Relaxed structures: R-3m Sb(0001) on P42/nmc ZrO2(101)

3 cells of Sb(0001) on 2 of ZrO2(101), with [1-100] along [010]; the film is strained by −2.6% and −4.1% in the plane and +4.7% along its normal. The learned potential PET-MAD placed the film on the substrate, for up to three pairs of terminations. DFT then relaxed up to 6 Å on each side of the interface, with the rest of the substrate held and the rest of the film rigid, and the same atoms of each slab alone.

The interface (O56Sb24Zr28), relaxed in r2SCAN+rVV10:
108
Lattice="-7.1917 0 0 -3.5958 -6.3232 0 0 0 50.4" pbc="T T F"
O -5.413 -0.567 7.455
O -1.818 -0.567 7.455
O -7.19 -4.065 7.67
O -3.594 -4.065 7.67
Zr -8.994 -5.008 8.284
Zr -5.399 -5.008 8.284
Zr -7.173 -1.747 8.401
Zr -3.577 -1.747 8.401
O -5.387 -2.622 8.973
O -1.791 -2.622 8.973
O -7.2 -6.211 9.232
O -3.604 -6.211 9.232
O -8.995 -4.787 10.368
O -5.399 -4.787 10.368
O -7.187 -2.025 10.636
O -3.591 -2.025 10.636
Zr -5.392 -2.908 11.229
Zr -1.796 -2.908 11.229
Zr -7.19 -6.034 11.283
Zr -3.594 -6.034 11.283
O -5.393 -0.58 11.855
O -1.797 -0.58 11.855
O -7.193 -4.152 12.135
O -3.597 -4.152 12.135
O -5.394 -2.713 13.318
O -1.798 -2.713 13.318
O -7.192 -6.301 13.613
O -3.596 -6.301 13.613
Zr -7.192 -3.995 14.205
Zr -3.596 -3.995 14.205
Zr -5.394 -0.834 14.205
Zr -1.798 -0.834 14.205
O -8.99 -4.852 14.797
O -5.394 -4.852 14.797
O -7.192 -2.117 15.092
O -3.596 -2.117 15.092
O -5.394 -0.668 16.276
O -1.798 -0.668 16.276
O -7.192 -4.256 16.571
O -3.596 -4.256 16.571
Zr -8.99 -5.112 17.163
Zr -5.394 -5.112 17.163
Zr -7.192 -1.951 17.163
Zr -3.596 -1.951 17.163
O -5.394 -2.807 17.755
O -1.798 -2.807 17.755
O -7.192 -0.072 18.05
O -3.596 -0.072 18.05
O -8.99 -4.946 19.234
O -5.394 -4.946 19.234
O -7.192 -2.211 19.529
O -3.596 -2.211 19.529
Zr -7.192 -6.229 20.121
Zr -3.596 -6.229 20.121
Zr -5.394 -3.067 20.121
Zr -1.798 -3.067 20.121
O -5.394 -0.762 20.713
O -1.798 -0.762 20.713
O -7.192 -4.35 21.008
O -3.596 -4.35 21.008
O -5.317 -2.898 22.193
O -1.807 -2.918 22.188
O -3.593 -0.186 22.493
O -7.226 -0.125 22.471
Zr -5.441 -1.009 23.012
Zr -7.271 -4.168 23.082
Zr -3.617 -4.176 23.104
Zr -1.801 -1.038 23.097
O -9.021 -5.087 23.656
O -5.46 -4.976 23.737
O -7.182 -2.281 23.884
O -3.441 -2.325 24.042
O -5.368 -0.933 25.049
O -1.559 -0.756 25.138
O -7.327 -4.329 25.388
O -3.597 -4.54 25.47
Zr -5.579 -5.189 25.926
Zr -9.05 -5.478 26.021
Zr -7.214 -2.078 25.998
Zr -3.601 -2.128 26.078
O -5.411 -3.106 26.596
O -1.825 -2.825 26.75
O -3.544 -0.164 26.751
O -6.731 -0.404 27.086
Sb -4.859 -6.178 29.338
Sb -8.354 -4.314 29.386
Sb -4.641 -2.011 29.454
Sb -7.191 -2.049 30.769
Sb -3.561 -4.191 30.978
Sb -7.138 -6.263 31.098
Sb -9.601 -6.281 33.435
Sb -5.999 -4.159 33.437
Sb -2.401 -2.063 33.44
Sb -4.815 -6.278 35.006
Sb -8.411 -4.17 35.006
Sb -4.815 -2.062 35.006
Sb -7.201 -6.274 37.373
Sb -3.605 -4.166 37.373
Sb -7.201 -2.058 37.373
Sb -9.607 -6.274 38.937
Sb -6.012 -4.167 38.937
Sb -2.416 -2.059 38.937
Sb -4.837 -6.273 41.368
Sb -8.433 -4.165 41.368
Sb -4.837 -2.058 41.368
Sb -7.245 -6.275 42.944
Sb -3.649 -4.167 42.944
Sb -7.245 -2.059 42.944

The strained slab of R-3m Sb(0001) alone (Sb24), relaxed in r2SCAN+rVV10:
24
Lattice="-7.1917 0 0 -3.5958 -6.3232 0 0 0 26.88" pbc="T T F"
Sb -4.773 -6.285 6.685
Sb -8.368 -4.175 6.685
Sb -4.773 -2.068 6.686
Sb -7.18 -6.282 8.258
Sb -3.584 -4.176 8.258
Sb -7.181 -2.066 8.259
Sb -9.603 -6.281 10.693
Sb -6.007 -4.173 10.692
Sb -2.412 -2.067 10.692
Sb -4.824 -6.283 12.257
Sb -8.419 -4.175 12.257
Sb -4.824 -2.068 12.257
Sb -7.21 -6.279 14.625
Sb -3.614 -4.171 14.625
Sb -7.21 -2.063 14.625
Sb -9.616 -6.279 16.188
Sb -6.02 -4.172 16.188
Sb -2.424 -2.064 16.188
Sb -4.846 -6.278 18.62
Sb -8.442 -4.17 18.62
Sb -4.846 -2.063 18.62
Sb -7.253 -6.28 20.195
Sb -3.658 -4.172 20.195
Sb -7.253 -2.065 20.195
